Relaxed structures: Pm-3m HoHg(110) on Ama2 Sr2GeSe4(100)

4 cells of HoHg(110) on 2 of Sr2GeSe4(100), with [001] along [001]; the film is strained by +2.0% and +1.6% in the plane and −1.3% along its normal. The learned potential PET-MAD placed the film on the substrate, for up to three pairs of terminations. DFT then relaxed up to 6 Å on each side of the interface, with the rest of the substrate held and the rest of the film rigid, and the same atoms of each slab alone.

The interface (8 Ge, 20 Hg, 20 Ho, 32 Se and 16 Sr atoms), relaxed in r2SCAN+rVV10:
96
Lattice="4.2842 6.0814 0 -8.6325 6.0814 0 0 0 46.08" pbc="T T F"
Sr -8.513 6.021 7.027
Se -5.486 6.53 7.342
Se 1.458 6.851 7.265
Se -2.142 7.583 8.82
Se -2.486 4.255 9.045
Ge -4.462 7.771 9.08
Ge -2.149 1.953 9.195
Se -4.857 10.132 9.159
Se 0.225 1.731 9.272
Sr 0.637 4.69 9.329
Sr -5.51 4.27 9.554
Se -5.17 6.9 11.169
Se 1.234 7.047 11.168
Sr -2.142 6.195 11.64
Sr -4.351 12.145 11.718
Se -0.351 3.495 12.344
Se -2.526 9.577 12.344
Sr -2.434 2.212 14.292
Ge -6.107 4.638 14.292
Ge 0.352 4.638 14.292
Se -3.778 5.083 14.292
Se 2.68 5.083 14.292
Se -7.174 6.765 14.292
Se -0.715 6.765 14.292
Sr -4.608 8.293 14.292
Se -0.351 3.495 16.24
Se -2.526 9.577 16.24
Sr 0.001 0.002 16.866
Sr -2.173 6.083 16.866
Se -5.223 6.927 17.491
Se 1.236 6.927 17.491
Se 0.153 1.604 19.439
Ge -2.209 1.893 19.439
Se -2.574 4.235 19.439
Sr -5.73 4.534 19.439
Sr 0.728 4.534 19.439
Se -2.021 7.685 19.439
Ge -4.383 7.974 19.439
Se -4.748 10.316 19.439
Se -5.223 6.927 21.388
Se 1.236 6.927 21.388
Sr -8.44 6.231 22.036
Sr -1.846 6.259 22.113
Se 0.128 3.426 22.64
Se -2.915 9.455 22.934
Se -3.953 4.737 23.544
Sr -5.827 8.849 23.947
Sr -2.303 2.35 24.012
Se 2.99 5.703 24.815
Ge -1.567 9.939 24.9
Se -0.451 6.947 25.627
Ge 0.822 4.786 25.994
Sr -3.392 6.081 26.07
Se -6.527 6.487 26.068
Se -4.035 8.961 26.714
Se -1.991 3.4 26.839
Ho -4.519 11.545 27.262
Ho 0.517 7.806 28.154
Ho -5.905 7.875 28.492
Hg 1.498 4.874 28.788
Hg -0.421 1.947 28.928
Hg -4.873 4.841 28.927
Hg -2.581 7.866 28.939
Ho -1.561 4.899 29.045
Hg -4.571 9.446 30.897
Ho 2.905 6.272 31.121
Hg -2.595 3.049 31.155
Hg -6.823 6.241 31.221
Ho 0.768 3.296 31.319
Hg -0.177 6.336 31.318
Ho -3.759 6.404 31.265
Ho -1.482 9.354 31.257
Hg -0.462 1.838 33.785
Hg -4.779 4.878 33.785
Ho -1.549 4.878 33.785
Hg 1.68 4.878 33.785
Ho -5.866 7.919 33.785
Hg -2.637 7.919 33.785
Ho 0.593 7.919 33.785
Ho -3.724 10.96 33.785
Hg -2.621 3.357 36.395
Ho 0.612 3.362 36.387
Hg -6.938 6.398 36.395
Ho -3.704 6.402 36.387
Hg -0.479 6.398 36.395
Ho 2.755 6.402 36.387
Hg -4.796 9.438 36.395
Ho -1.562 9.443 36.387
Hg -0.462 1.837 38.989
Hg -4.778 4.878 38.989
Ho -1.55 4.877 38.953
Hg 1.68 4.878 38.989
Ho -5.866 7.917 38.953
Hg -2.636 7.919 38.989
Ho 0.592 7.917 38.953
Ho -3.724 10.958 38.953

The slab of Ama2 Sr2GeSe4(100) alone (8 Ge, 32 Se and 16 Sr atoms), relaxed in r2SCAN+rVV10:
56
Lattice="4.2842 6.0814 0 -8.6325 6.0814 0 0 0 33.6" pbc="T T F"
Sr -8.513 6.021 6.965
Se 1.458 6.851 7.203
Se -5.486 6.53 7.281
Se -2.142 7.583 8.758
Se -2.486 4.255 8.983
Ge -4.462 7.771 9.018
Ge -2.149 1.953 9.133
Se -4.857 10.132 9.098
Se 0.225 1.731 9.21
Sr 0.637 4.69 9.267
Sr -5.51 4.27 9.492
Se -5.17 6.9 11.107
Se 1.234 7.047 11.107
Sr -2.142 6.195 11.578
Sr -4.351 12.145 11.656
Se -0.351 3.495 12.282
Se -2.526 9.577 12.282
Sr -2.434 2.212 14.23
Ge -6.107 4.638 14.23
Ge 0.352 4.638 14.23
Se -3.778 5.083 14.23
Se 2.68 5.083 14.23
Se -7.174 6.765 14.23
Se -0.715 6.765 14.23
Sr -4.608 8.293 14.23
Se -0.351 3.495 16.179
Se -2.526 9.577 16.179
Sr 0.001 0.002 16.804
Sr -2.173 6.083 16.804
Se -5.223 6.927 17.43
Se 1.236 6.927 17.43
Se 0.153 1.604 19.378
Ge -2.209 1.893 19.378
Se -2.574 4.235 19.378
Sr -5.73 4.534 19.378
Sr 0.728 4.534 19.378
Se -2.021 7.685 19.378
Ge -4.383 7.974 19.378
Se -4.748 10.316 19.378
Se -5.223 6.927 21.326
Se 1.236 6.927 21.326
Sr -2.192 6.074 21.953
Sr -8.549 6.152 22.031
Se -0.243 3.536 22.502
Se -2.575 9.612 22.495
Sr -4.922 8.405 24.129
Sr -2.245 2.183 24.366
Se -0.625 6.894 24.396
Ge 0.382 4.732 24.474
Se -3.91 4.922 24.506
Ge -6.277 4.5 24.584
Se 2.674 5.178 24.63
Se -7.239 6.622 24.849
Se -2.809 9.188 26.324
Se -0.491 3.691 26.41
Sr -2.251 6.172 26.656

The strained slab of Pm-3m HoHg(110) alone (20 Hg and 20 Ho atoms), relaxed in r2SCAN+rVV10:
40
Lattice="4.2842 6.0814 0 -8.6325 6.0814 0 0 0 24" pbc="T T F"
Ho -1.373 4.671 6.934
Ho -5.784 7.779 6.931
Ho 0.675 7.778 6.932
Ho -3.548 10.753 6.933
Hg -0.368 1.615 6.953
Hg -4.615 4.755 6.952
Hg 1.843 4.755 6.952
Hg -2.542 7.696 6.953
Hg -2.492 3.185 9.427
Ho 0.738 3.184 9.422
Hg -6.808 6.223 9.427
Ho -3.579 6.226 9.428
Hg -0.35 6.223 9.427
Ho 2.879 6.226 9.428
Hg -4.666 9.266 9.427
Ho -1.436 9.265 9.422
Hg -0.335 1.664 12.002
Hg -4.651 4.705 12.002
Ho -1.422 4.705 12.002
Hg 1.807 4.705 12.002
Ho -5.738 7.745 12.002
Hg -2.509 7.745 12.002
Ho 0.72 7.745 12.002
Ho -3.596 10.786 12.002
Hg -2.494 3.183 14.612
Ho 0.74 3.188 14.603
Hg -6.81 6.224 14.612
Ho -3.576 6.229 14.603
Hg -0.352 6.224 14.612
Ho 2.882 6.229 14.603
Hg -4.668 9.265 14.612
Ho -1.434 9.269 14.603
Hg -0.334 1.664 17.205
Hg -4.651 4.705 17.205
Ho -1.422 4.703 17.17
Hg 1.808 4.705 17.205
Ho -5.738 7.744 17.17
Hg -2.508 7.745 17.205
Ho 0.72 7.744 17.17
Ho -3.596 10.784 17.17
